Relaxed structures: amorphous Ti55Al27Nb18

A learned potential made each cell by melting and quenching, and DFT then relaxed it at 0 K.

A cell of the glass, with its volume free (Al26Nb18Ti54), relaxed in r2SCAN:
98
Lattice="11.8795 0 0 0 11.8795 0 0 0 11.8795" pbc="T T T"
Al 2.02 11.081 0.389
Nb 5.811 0.873 0.517
Ti 4.687 10.324 0.534
Ti 11.157 11.233 0.536
Ti 0.851 1.692 0.587
Ti 10.855 3.968 0.827
Ti 8.038 5.048 0.843
Ti 8.217 11.456 0.846
Nb 1.164 6.566 0.92
Ti 8.046 7.901 1.391
Al 3.252 2.551 1.535
Al 3.659 5.27 1.475
Al 8.294 2.262 1.761
Ti 4.567 7.938 1.786
Ti 5.8 3.338 1.916
Nb 11.068 8.623 1.874
Ti 1.927 8.94 2.217
Ti 10.781 1.421 2.434
Nb 3.765 11.731 2.42
Ti 10.356 6.103 2.536
Nb 0.909 4.283 2.691
Ti 6.552 9.863 2.814
Nb 6.231 5.983 2.923
Ti 0.524 11.021 2.893
Ti 9.587 10.771 3.016
Ti 6.721 0.572 3.253
Al 1.561 1.607 3.417
Ti 9.121 4.125 3.442
Al 0.749 6.918 3.737
Ti 3.402 6.637 3.852
Nb 8.602 7.898 3.896
Ti 3.508 3.894 3.993
Al 3.804 9.361 4.034
Ti 4.308 1.629 4.157
Ti 6.585 3.397 4.353
Al 9.013 1.356 4.478
Ti 10.955 9.033 4.65
Al 11.385 3.031 4.813
Ti 5.935 7.887 4.834
Ti 11.356 0.103 5.077
Al 5.285 11.097 5.126
Ti 10.553 5.801 5.213
Ti 2.298 11.391 5.186
Al 7.768 5.705 5.435
Ti 8.052 10.593 5.42
Ti 1.724 8.654 5.586
Ti 1.895 5.052 5.675
Al 5.087 5.4 5.721
Nb 6.695 1.582 5.969
Ti 1.778 2.214 6.108
Al 9.133 3.406 6.191
Ti 8.858 7.97 6.534
Al 4.304 2.968 6.633
Ti 3.763 7.28 7.042
Al 10.311 10.282 6.984
Ti 0.079 6.917 7.065
Al 6.203 9.086 7.128
Ti 3.621 9.842 7.112
Nb 8.829 0.639 7.377
Ti 6.826 3.893 7.497
Nb 11.562 4.148 7.49
Nb 11.61 1.27 7.565
Al 6.227 11.539 7.618
Ti 1.016 10.562 7.673
Ti 3.476 0.547 7.807
Ti 6.58 6.636 7.783
Nb 9.299 5.72 7.935
Al 1.951 5.437 8.248
Ti 4.495 4.999 8.511
Ti 8.168 9.768 8.739
Ti 9.062 2.595 8.848
Ti 2.376 2.858 8.943
Ti 1.883 8.065 8.911
Al 10.593 8.396 8.895
Ti 5.592 1.982 9.047
Ti 10.507 11.365 9.548
Ti 4.941 8.243 9.59
Al 2.907 10.414 9.783
Al 1.106 0.469 9.927
Ti 6.877 4.996 9.932
Ti 0.023 6 9.86
Al 7.904 0.253 10.049
Al 11.66 2.862 9.959
Ti 5.406 11.189 10.005
Nb 8.158 7.269 10.162
Ti 9.562 4.596 10.356
Nb 3.18 6.048 10.579
Nb 3.557 1.212 10.932
Nb 0.381 8.975 11.033
Ti 7.396 2.715 11.166
Nb 4.746 3.791 11.213
Ti 6.887 9.394 11.285
Nb 9.546 9.46 11.294
Al 9.903 1.621 11.5
Ti 1.662 4.097 11.575
Al 2.97 8.469 11.577
Ti 5.816 6.536 11.832
Al 10.29 6.77 11.866

A cell of the glass, with its volume free (Al28Nb18Ti56), relaxed in r2SCAN:
102
Lattice="12.0299 0 0 0 12.0299 0 0 0 12.0299" pbc="T T T"
Al 0.57 5.678 0.224
Ti 0.169 2.649 0.611
Ti 10.799 9.732 0.622
Al 1.368 11.059 0.617
Al 2.675 4.131 0.81
Ti 8.206 6.794 0.96
Ti 5.953 9.972 1.081
Ti 10.193 4.47 1.324
Ti 5.085 2.924 1.365
Ti 3.448 9.079 1.579
Ti 10.879 7.318 1.726
Ti 10.868 11.992 1.863
Ti 8.809 1.887 2.045
Nb 3.859 11.933 2.031
Ti 7.347 4.445 2.065
Ti 2.102 6.811 2.157
Ti 5.573 7.061 2.164
Ti 6.497 0.547 2.279
Ti 8.504 10.566 2.432
Ti 0.765 9.295 2.576
Al 2.78 2.45 2.755
Ti 0.823 4.498 2.855
Ti 1.314 0.133 3.03
Nb 4.067 5.012 3.244
Al 11.188 2.454 3.302
Ti 7.965 7.992 3.313
Ti 5.687 10 3.503
Ti 9.585 5.562 3.688
Ti 5.733 2.837 3.985
Al 11.912 6.828 4
Al 3.694 7.838 4.081
Ti 10.478 9.302 4.147
Al 2.936 10.371 4.294
Nb 9.71 0.323 4.372
Nb 8.634 3.111 4.508
Al 6.866 5.546 4.501
Ti 3.941 0.784 4.6
Nb 6.91 0.449 4.975
Al 1.17 1.932 5.007
Al 2.074 5.992 5.016
Ti 7.895 9.907 5.137
Ti 1.042 8.806 5.248
Ti 3.312 3.526 5.394
Ti 11.832 4.288 5.359
Ti 6.03 8.004 5.413
Nb 0.023 11.394 5.484
Al 9.212 7.362 5.707
Al 4.99 10.605 6.053
Ti 4.6 5.843 6.225
Al 6.339 3.742 6.408
Nb 9.294 4.666 6.486
Ti 10.886 1.92 6.724
Ti 11.866 6.8 6.686
Ti 3.427 8.351 6.726
Ti 9.484 11.351 6.798
Ti 2.384 11.771 6.791
Nb 8.076 1.789 6.95
Ti 4.996 1.341 7.059
Ti 10.731 9.089 7.289
Ti 7.083 6.325 7.406
Ti 1.757 2.464 7.59
Al 8.104 8.751 7.602
Ti 2.263 5.75 7.732
Al 6.905 11.283 7.716
Al 1.294 9.448 7.876
Al 4.056 3.773 8.125
Al 11.863 4.36 8.051
Al 11.715 11.647 8.26
Ti 5.613 8.7 8.39
Nb 9.738 6.511 8.505
Ti 4.105 10.761 8.609
Nb 9.25 3.421 8.843
Nb 6.7 4.196 9.087
Al 9.574 0.806 9.175
Ti 4.751 6.173 9.246
Nb 3.754 1.214 9.505
Ti 6.897 1.365 9.52
Nb 0.621 6.87 9.507
Al 3.008 8.405 9.612
Nb 9.063 10.196 9.564
Ti 0.183 1.993 9.725
Ti 1.74 11.402 9.918
Ti 7.471 7.405 9.994
Al 11.63 9.468 9.955
Nb 1.913 4.107 10.075
Ti 6.418 10.578 10.383
Al 11.163 4.551 10.532
Ti 4.569 3.43 10.802
Al 8.615 5.094 10.978
Ti 10.246 7.366 11.067
Ti 11.288 0.066 11.162
Ti 5.176 8.215 11.342
Ti 9.77 2.374 11.438
Ti 3.743 10.611 11.362
Ti 3.133 6.357 11.469
Al 5.388 0.732 11.793
Nb 7.244 2.839 11.799
Al 5.979 5.499 11.783
Nb 2.529 1.433 11.946
Nb 1.231 8.404 11.931
Al 8.226 9.193 11.934
Ti 8.46 11.939 11.919

A cell of the glass, with its volume free (Al26Nb18Ti54), relaxed in r2SCAN:
98
Lattice="11.8772 0 0 0 11.8772 0 0 0 11.8772" pbc="T T T"
Ti 8.194 9.433 0.029
Ti 9.886 5.181 0.547
Al 11.19 0.585 0.554
Ti 1.54 11.074 0.848
Ti 4.409 3.248 0.925
Ti 2.898 7.419 0.937
Al 7.813 6.88 1.031
Ti 1.881 2.018 1.147
Al 2.292 4.807 1.228
Ti 4.199 0.101 1.277
Nb 6.895 4.103 1.442
Ti 5.242 6.417 1.442
Al 5.363 9.206 1.538
Al 9.338 2.437 1.568
Al 0.303 6.812 1.646
Ti 10.891 9.608 1.587
Ti 7.013 0.486 2.123
Nb 11.674 4.186 2.316
Ti 2.865 9.536 2.568
Ti 9.501 11.755 2.603
Ti 7.703 9.292 2.773
Nb 9.802 7.327 2.984
Ti 11.71 1.608 3.111
Al 9.072 4.63 3.119
Ti 5.031 1.999 3.263
Nb 2.872 0.413 3.432
Ti 4.367 4.769 3.369
Al 7.165 6.461 3.512
Ti 0.578 11.06 3.585
Nb 1.999 3.337 3.68
Nb 2.374 6.443 3.65
Ti 0.501 8.376 3.83
Ti 5.324 10.703 3.975
Nb 4.864 7.799 4.101
Nb 8.537 2.13 4.172
Al 10.024 9.692 4.334
Ti 6.522 3.96 4.528
Al 11.662 5.832 4.586
Al 8.004 11.339 4.82
Ti 2.782 9.694 5.024
Nb 10.877 3.204 5.125
Ti 10.563 0.356 5.445
Ti 7.644 8.572 5.353
Ti 1.343 0.929 5.684
Al 6.255 1.388 5.671
Ti 3.886 2.755 5.687
Ti 8.896 5.131 5.709
Al 3.917 5.652 6.019
Al 6.389 6.358 6.122
Al 0.19 9.865 6.142
Nb 3.931 0.069 6.235
Nb 10.342 7.704 6.212
Nb 1.589 4.14 6.263
Ti 1.652 7.502 6.326
Ti 6.274 10.641 6.754
Ti 4.454 8.39 6.861
Ti 8.684 1.45 6.958
Ti 11.342 5.435 7.24
Nb 9.27 10.062 7.223
Ti 6.819 3.771 7.363
Al 11.491 2.163 7.513
Ti 2.44 10.222 7.725
Ti 8.54 6.402 7.843
Ti 2.372 1.537 8.091
Al 3.984 3.85 8.203
Ti 6.926 8.57 8.191
Al 11.626 11.432 8.167
Ti 5.17 1.314 8.326
Nb 2.231 6.005 8.416
Nb 9.346 3.82 8.501
Al 5.402 6.202 8.631
Nb 0.05 8.374 8.661
Al 4.861 10.255 9.016
Ti 0.665 3.917 9.168
Al 7.518 1.825 9.281
Ti 7.898 11.024 9.384
Ti 2.949 8.044 9.47
Al 9.207 8.442 9.482
Ti 10.044 1.244 9.659
Al 10.509 5.902 9.773
Al 1.391 10.586 10.034
Ti 5.845 3.814 10.25
Ti 0.786 1.305 10.294
Ti 7.775 6.031 10.417
Ti 3.519 0.434 10.551
Ti 2.856 3.105 10.621
Ti 10.592 10.419 10.679
Ti 3.846 5.661 10.886
Ti 5.769 8.014 10.851
Ti 0.991 6 10.975
Al 8.476 3.272 11.116
Ti 3.548 9.677 11.417
Ti 5.996 10.918 11.421
Al 0.847 8.648 11.504
Ti 6.054 1.596 11.584
Nb 11.461 3.25 11.624
Ti 8.582 0.293 11.748
Nb 10.219 7.65 11.808

A cell of the glass, with its volume free (Al28Nb18Ti56), relaxed in r2SCAN:
102
Lattice="12.0307 0 0 0 12.0307 0 0 0 12.0307" pbc="T T T"
Ti 0.426 3.757 0.22
Ti 8.021 8.246 0.218
Nb 6.925 11.038 0.184
Nb 9.928 3.247 0.404
Nb 5.555 5.115 0.368
Al 9.66 10.864 0.424
Ti 0.844 7.362 0.684
Ti 5.049 9.552 0.929
Ti 4.982 1.406 1.05
Al 7.252 3.168 1.232
Ti 8.409 5.632 1.184
Ti 10.319 8.265 1.197
Ti 3.713 7.119 1.257
Ti 11.27 0.866 1.412
Ti 0.469 10.142 1.578
Al 2.306 2.4 1.859
Al 11.078 5.503 1.972
Al 3.008 11.357 1.983
Al 6.357 7.225 2.129
Ti 8.403 0.69 2.206
Nb 1.945 5.309 2.153
Nb 4.491 3.832 2.455
Ti 7.607 9.752 2.647
Ti 11.957 2.875 2.944
Ti 2.376 8.566 2.923
Nb 5.634 11.563 3.04
Al 10.272 10.775 3.064
Ti 9.173 3.494 3.304
Nb 9.066 6.918 3.408
Ti 11.751 8.061 3.36
Al 6.455 2.076 3.49
Nb 6.857 4.874 3.539
Ti 0.865 0.099 3.599
Al 4.918 8.916 3.557
Ti 4.348 6.144 3.932
Ti 3.443 1.319 4.038
Ti 2.376 3.799 4.335
Nb 10.392 1.28 4.478
Ti 11.511 4.716 4.637
Al 1.688 6.456 4.747
Ti 8.104 11.739 4.684
Ti 3.151 10.729 4.823
Ti 6.753 7.544 4.993
Nb 9.186 9.021 4.99
Ti 5.081 3.56 5.266
Al 0.699 2.128 5.498
Al 8.75 5.139 5.523
Al 5.439 0.917 5.645
Ti 6.04 10.292 5.644
Ti 11.224 10.651 5.591
Al 1.239 8.868 5.678
Ti 11.105 7.004 5.754
Ti 7.819 2.562 5.85
Ti 3.965 8.259 6.031
Al 3.413 5.274 6.433
Nb 6.097 5.747 6.742
Ti 1.454 11.694 6.687
Al 10.27 3.255 6.786
Al 9.626 0.366 6.94
Ti 3.037 2.176 6.892
Al 8.611 7.174 7.062
Ti 0.843 4.258 7.2
Al 7.097 0.228 7.35
Nb 8.516 9.866 7.548
Ti 4.183 11.493 7.641
Nb 1.413 6.734 7.651
Ti 11.033 8.421 7.731
Nb 6.219 8.372 7.764
Ti 5.786 2.691 7.937
Ti 11.842 1.442 7.994
Al 8.105 4.46 8.072
Ti 2.184 9.292 8.229
Ti 10.673 5.805 8.26
Al 4.031 7.101 8.519
Ti 11.395 10.816 8.522
Al 3.122 4.389 8.89
Ti 8.543 1.971 8.983
Ti 1.862 11.758 9.349
Nb 3.824 1.605 9.518
Ti 5.668 5.153 9.517
Ti 10.651 3.587 9.717
Ti 8.079 6.896 9.665
Ti 6.246 0.138 9.84
Al 1.293 2.605 9.846
Ti 4.575 9.696 9.791
Al 8.991 11.44 9.796
Al 0.764 5.22 9.946
Al 0.514 7.886 10.035
Al 7.255 9.468 10.009
Ti 9.959 8.869 10.386
Ti 11.06 1.043 10.713
Al 5.935 2.721 10.832
Ti 8.081 4.409 10.774
Ti 2.929 6.521 10.805
Nb 5.534 7.44 11.103
Nb 0.16 10.546 11.077
Nb 10.428 6.074 11.221
Ti 3.918 11.642 11.381
Ti 8.261 1.209 11.599
Ti 3.222 3.674 11.618
Ti 2.558 9.264 11.612
Ti 1.58 0.801 11.959

A cell of the glass, with its volume free (Al26Nb18Ti54), relaxed in r2SCAN:
98
Lattice="11.8747 0 0 0 11.8747 0 0 0 11.8747" pbc="T T T"
Ti 6.362 3.926 0
Ti 9.175 8.917 0.031
Nb 4.163 5.601 0.134
Ti 3.172 1.157 0.156
Nb 9.112 3.974 0.345
Al 1.961 3.829 0.476
Ti 7.588 11.026 0.469
Ti 11.499 2.294 0.635
Ti 1.131 6.656 0.657
Ti 6.098 8.674 1.094
Ti 5.801 1.142 1.239
Al 8.725 1.419 1.271
Ti 1.115 0.121 1.513
Ti 3.52 7.679 1.631
Ti 0.834 9.5 1.577
Ti 3.914 10.498 1.729
Ti 4.342 3.306 1.951
Nb 11.576 4.887 1.957
Al 10.777 7.758 2.019
Ti 8.666 5.815 2.104
Al 5.843 6.024 2.208
Ti 9.896 10.419 2.269
Al 3.385 0.956 2.81
Ti 7.129 3.523 2.767
Nb 2.89 5.228 2.818
Ti 9.892 3.24 2.967
Ti 1.366 2.698 3.11
Ti 8.07 8.269 3.051
Al 6.728 10.766 3.092
Ti 11.09 0.823 3.43
Al 2.527 9.16 3.582
Ti 1.018 6.818 3.678
Ti 5.217 8.488 3.67
Al 5.719 1.5 3.875
Ti 8.33 0.978 4.003
Ti 11.755 9.366 4.255
Al 4.283 10.97 4.439
Ti 1.593 11.604 4.437
Al 4.856 4.111 4.521
Nb 10.182 7.109 4.589
Ti 11.556 4.504 4.921
Ti 8.703 4.837 4.878
Ti 6.378 6.286 4.911
Ti 8.985 10.149 4.87
Al 3.523 6.842 5.144
Ti 3.53 1.885 5.376
Al 10.056 2.264 5.599
Al 0.763 1.918 5.765
Nb 2.209 4.372 5.81
Ti 6.563 11.625 5.824
Ti 6.954 2.939 5.867
Ti 8.037 7.953 6.092
Nb 10.921 11.48 6.075
Nb 2.269 9.22 6.205
Nb 5.319 8.953 6.301
Nb 0.926 6.665 6.62
Ti 10.968 8.722 6.887
Al 3.906 11.4 6.899
Al 10.039 6.04 7.106
Nb 4.532 4.272 7.238
Ti 7.14 5.382 7.267
Nb 8.279 0.99 7.511
Al 5.326 1.647 7.64
Ti 9.067 3.534 7.633
Ti 8.553 10.178 7.574
Ti 1.321 11.539 7.626
Ti 11.69 3.709 7.735
Al 2.49 2.311 7.812
Nb 3.675 6.938 7.898
Ti 6.411 7.816 8.415
Ti 6.166 11.091 8.543
Ti 10.977 0.921 8.641
Al 2.029 4.707 8.687
Al 1.302 8.794 8.713
Ti 3.939 9.504 8.772
Ti 6.936 3.197 9.073
Al 9.177 7.844 9.061
Ti 11.653 6.556 9.26
Ti 10.736 10.087 9.277
Ti 3.557 0.404 9.48
Nb 8.799 5.194 9.634
Al 5.489 5.435 9.606
Al 8.657 11.642 9.868
Ti 1.261 2.08 10.198
Ti 9.461 2.347 10.268
Ti 4.103 3.148 10.274
Nb 2.382 6.784 10.306
Nb 7.23 9.358 10.268
Al 1.106 11.323 10.493
Nb 11.676 4.307 10.556
Ti 6.517 1.212 10.671
Al 4.877 7.873 10.656
Ti 11.821 8.821 11.16
Al 5.061 10.81 11.172
Nb 7.322 6.653 11.423
Ti 2.733 9.372 11.42
Al 10.263 6.409 11.683
Ti 10.566 11.583 11.728

A cell of the glass, with its volume free (Al28Nb18Ti56), relaxed in r2SCAN:
102
Lattice="12.0221 0 0 0 12.0221 0 0 0 12.0221" pbc="T T T"
Ti 1.548 5.972 0.046
Ti 1.618 8.724 0.203
Al 9.817 3.289 0.348
Ti 8.989 10.731 0.331
Al 5.46 1.972 0.474
Al 2.129 11.383 0.453
Ti 2.682 2.476 0.621
Ti 11.128 7.869 0.721
Al 3.905 7.212 0.836
Ti 4.86 4.576 0.933
Ti 0.07 1.292 1.174
Al 8.579 8.269 1.341
Ti 6.603 6.539 1.434
Nb 9.489 0.909 1.637
Ti 9.479 5.638 1.632
Ti 0.048 4.595 1.697
Nb 4.494 11.807 1.72
Ti 6.104 9.462 1.771
Ti 7.448 3.304 2.068
Ti 6.988 0.446 2.215
Ti 0.155 10.039 2.225
Ti 2.982 9.438 2.461
Ti 0.992 7.232 2.589
Ti 2.965 5.285 2.698
Ti 4.343 2.584 2.876
Nb 2.149 0.453 2.99
Nb 9.277 10.339 3.07
Ti 10.087 3.074 3.164
Ti 1.448 2.992 3.269
Al 5.743 4.899 3.435
Ti 10.249 7.648 3.46
Al 11.397 0.275 3.647
Nb 4.63 7.419 3.656
Al 7.404 8.073 3.757
Ti 8.376 5.424 3.975
Ti 8.774 0.935 4.313
Ti 6.688 10.769 4.35
Ti 4.015 10.872 4.337
Nb 11.074 4.866 4.362
Ti 5.553 1.186 4.682
Al 11.391 9.636 4.923
Ti 7.206 3.249 4.963
Ti 1.538 5.328 5.044
Nb 1.846 8.372 4.965
Al 2.962 1.503 5.375
Ti 4.14 4.03 5.358
Ti 1.434 11.248 5.364
Nb 0.197 2.118 5.551
Ti 8.858 10.038 5.63
Ti 11.355 7.062 5.948
Nb 5.617 8.789 5.873
Ti 6.301 5.933 6.051
Al 3.694 6.695 6.146
Ti 8.585 7.512 6.103
Ti 9.665 2.787 6.223
Nb 10.744 0.003 6.352
Ti 7.527 0.675 6.527
Ti 4.701 11.609 6.821
Ti 8.926 5.134 6.856
Al 11.631 4.599 7.102
Al 2.061 3.466 7.194
Ti 3.221 9.341 7.225
Ti 0.722 9.544 7.44
Nb 4.575 2.105 7.56
Ti 1.326 6.841 7.598
Al 7.12 10.229 7.568
Nb 7.075 3.2 7.725
Ti 10.18 9.23 7.823
Nb 2.014 0.457 7.859
Ti 4.244 4.845 8.12
Al 5.203 7.458 8.202
Al 9.242 1.409 8.505
Nb 11.915 2.273 8.501
Nb 10.35 6.601 8.7
Ti 7.847 8.003 8.722
Ti 7.125 5.392 8.91
Al 11.478 11.533 8.876
Al 6.407 0.572 8.997
Ti 5.061 10.023 9.238
Ti 1.076 5.083 9.386
Ti 9.692 3.892 9.48
Ti 8.668 11.066 9.622
Ti 2.714 2.747 9.673
Al 2.202 10.32 9.81
Nb 3.016 7.64 9.88
Al 0.294 7.927 10.035
Ti 5.491 3.157 10.074
Nb 4.013 0.499 10.388
Al 9.782 8.805 10.488
Al 1.151 0.802 10.555
Al 3.592 5.049 10.663
Ti 5.675 6.731 10.721
Nb 10.435 1.032 10.938
Ti 7.891 1.735 11.047
Al 8.543 6.632 11.059
Al 7.07 9.048 11.146
Al 0.286 3.235 11.166
Al 10.993 5.556 11.245
Ti 11.632 10.537 11.39
Al 7.35 4.47 11.643
Ti 6.321 11.529 11.632
Ti 4.291 9.614 11.661
